Relaxed surfaces of La2BiSe2Na (P-3m1)

Miller indices refer to the conventional cell with roughly a = 4.5 Å, c = 21.3 Å. A slab's termination, or an adsorbate's site, needn't be the most stable one. Unless it was free, the lattice is the bulk crystal's, which may come from another functional.

A (0001) slab (4 Bi, 8 La, 4 Na and 8 Se atoms), relaxed in r2SCAN+rVV10 with the first 14 atoms held:
24
Lattice="4.4826 0 0 0 7.7642 0 0 0 36.8826" pbc="T T F"
Se 0 2.588 12.725
Se 2.241 6.47 12.725
Na 2.241 1.294 14.451
Na 0 5.176 14.451
Se 0 0 16.177
Se 2.241 3.882 16.177
La 0 2.588 17.733
La 2.241 6.47 17.733
Bi 2.241 1.294 19.762
Bi 0 5.176 19.762
La 0 0 21.757
La 2.241 3.882 21.757
Bi 0 2.588 23.752
Bi 2.241 6.47 23.752
Na 2.241 6.519 8.272
Se 0 5.218 9.489
Se 2.241 1.263 9.582
La 2.241 3.843 11.091
La 0 0.028 11.175
La 2.241 1.266 25.749
La 0 5.215 25.817
Se 0 0.037 27.304
Se 2.241 3.84 27.393
Na 0 2.546 28.621

A (01-14) slab (8 Bi, 16 La, 8 Na and 16 Se atoms), relaxed in r2SCAN+rVV10:
48
Lattice="4.4826 0 0 0 26.313 0 0 0 25.612" pbc="T T F"
Bi 2.241 2.391 7.76
Bi 2.241 23.926 7.864
La 0 26.276 7.922
La 0 4.778 8.039
Se 2.241 6.806 8.161
Se 2.241 19.605 8.169
Na 0 9.135 8.324
Se 2.241 11.223 8.258
Se 2.241 15.214 8.309
Na 0 17.507 8.328
La 0 21.509 8.253
La 0 13.148 8.428
La 2.241 2.292 11.103
Bi 0 4.678 11.229
La 2.241 7.101 11.155
Na 2.241 19.661 11.184
Se 0 21.831 11.19
La 2.241 23.844 11.222
Bi 0 26.247 11.151
Na 2.241 11.256 11.305
Se 0 13.42 11.325
La 2.241 15.493 11.282
Se 0 17.515 11.331
Se 0 9.093 11.372
Se 2.241 24.093 14.24
Se 2.241 15.671 14.281
La 0 17.693 14.33
Se 2.241 19.765 14.287
Na 0 21.93 14.307
Bi 2.241 2.195 14.383
La 0 9.342 14.39
Se 2.241 11.355 14.422
Na 0 13.525 14.428
La 0 4.581 14.509
Bi 2.241 6.939 14.461
La 0 26.085 14.457
La 2.241 20.038 17.184
Na 2.241 15.679 17.284
Se 0 17.972 17.303
Na 2.241 24.051 17.288
La 2.241 11.677 17.359
Se 0 13.581 17.443
Se 0 21.963 17.354
Se 0 0.067 17.451
La 2.241 2.094 17.573
La 2.241 6.91 17.689
Bi 0 9.26 17.748
Bi 0 4.482 17.852

A (0001) slab (2 Bi, 4 La, 2 Na and 4 Se atoms), relaxed in r2SCAN+rVV10 with the first 6 atoms held:
12
Lattice="4.4826 0 0 -2.2413 3.8821 0 0 0 35.1561" pbc="T T F"
Se 0 2.588 12.725
Na 2.241 1.294 14.451
Se 0 0 16.177
La 0 2.588 17.733
Bi 2.241 1.294 19.762
La 0 0 21.757
Na 0 2.588 8.058
Se 2.241 1.294 9.457
La 0 0 11.193
Bi 0 2.588 23.732
La 2.241 1.294 25.987
Se 0 0 27.264

A (01-13) slab (16 Bi, 32 La, 16 Na and 32 Se atoms), relaxed in r2SCAN+rVV10 with the first 36 atoms held:
96
Lattice="8.9653 0 0 -2.2413 24.2256 0 0 0 29.2562" pbc="T T F"
Se 2.241 15.062 12.27
Se 6.724 15.062 12.27
Na 0 17.197 12.575
Na 4.483 17.197 12.575
Se 2.241 19.333 12.88
Se 6.724 19.333 12.88
La 0 21.32 13.266
La 4.483 21.32 13.266
Bi 2.241 23.721 13.426
Bi 6.724 23.721 13.426
La 2.241 1.866 13.602
La 6.724 1.866 13.602
Bi 0 4.238 13.777
Bi 4.483 4.238 13.777
La 2.241 6.638 13.937
La 6.724 6.638 13.937
Se 0 8.625 14.323
Se 4.483 8.625 14.323
Na 2.241 10.761 14.628
Na 6.724 10.761 14.628
Se 0 12.896 14.933
Se 4.483 12.896 14.933
La 2.241 14.912 15.304
La 6.724 14.912 15.304
Se 0 16.928 15.674
Se 4.483 16.928 15.674
Na 2.241 19.064 15.979
Na 6.724 19.064 15.979
Se 0 21.2 16.284
Se 4.483 21.2 16.284
La 2.241 23.186 16.67
La 6.724 23.186 16.67
Bi 2.241 1.361 16.83
Bi 6.724 1.361 16.83
La 0 3.733 17.006
La 4.483 3.733 17.006
Na 2.241 7.714 8.217
Se 0.062 9.466 8.249
Se 4.421 9.466 8.249
La 6.724 11.201 8.699
La 2.241 11.379 8.706
Se -0.046 13.351 8.955
Se 4.529 13.351 8.955
Na 2.241 15.51 9.324
Na 6.724 15.487 9.307
Se 0 17.552 9.549
Se 4.482 17.551 9.548
La 2.242 19.395 9.932
La 6.723 19.392 9.932
Bi -0.001 21.804 9.911
Bi 4.483 21.807 9.913
Bi 2.241 2.277 10.242
Bi 6.724 2.253 10.243
La 2.237 24.087 10.21
La 6.728 24.088 10.21
La -0.028 4.588 10.635
La 4.51 4.588 10.635
Se 2.241 6.596 10.893
Se 6.724 6.591 10.96
Na -0.032 8.879 11.172
Na 4.514 8.879 11.172
Se 6.724 11.025 11.619
Se 2.241 11.052 11.619
La -0.004 13.086 11.923
La 4.487 13.086 11.923
Bi 2.241 6.082 17.184
Bi 6.724 6.082 17.201
La 0.003 8.489 17.388
La 4.48 8.489 17.388
Se 2.241 10.474 17.707
Se 6.724 10.459 17.686
Na 0.026 12.63 18.065
Na 4.457 12.63 18.065
Se 2.241 14.812 18.278
Se 6.724 14.808 18.324
La 0.031 16.846 18.554
La 4.451 16.846 18.554
Se 2.241 18.735 19.026
Se 6.724 18.687 19.059
Na -0.016 20.82 19.265
Na 4.499 20.819 19.264
Se 2.24 23.138 19.669
Se 6.725 23.134 19.669
La 2.242 0.934 19.975
La 6.724 0.929 19.976
Bi -0.005 3.266 20.354
Bi 4.488 3.267 20.354
La 2.241 5.665 20.404
La 6.724 5.686 20.412
Bi 0.028 7.96 20.713
Bi 4.455 7.96 20.712
La 6.724 10.318 20.653
La 2.241 10.461 20.676
Se -0.048 12.207 21.025
Se 4.531 12.207 21.025
Na 6.724 13.932 21.069
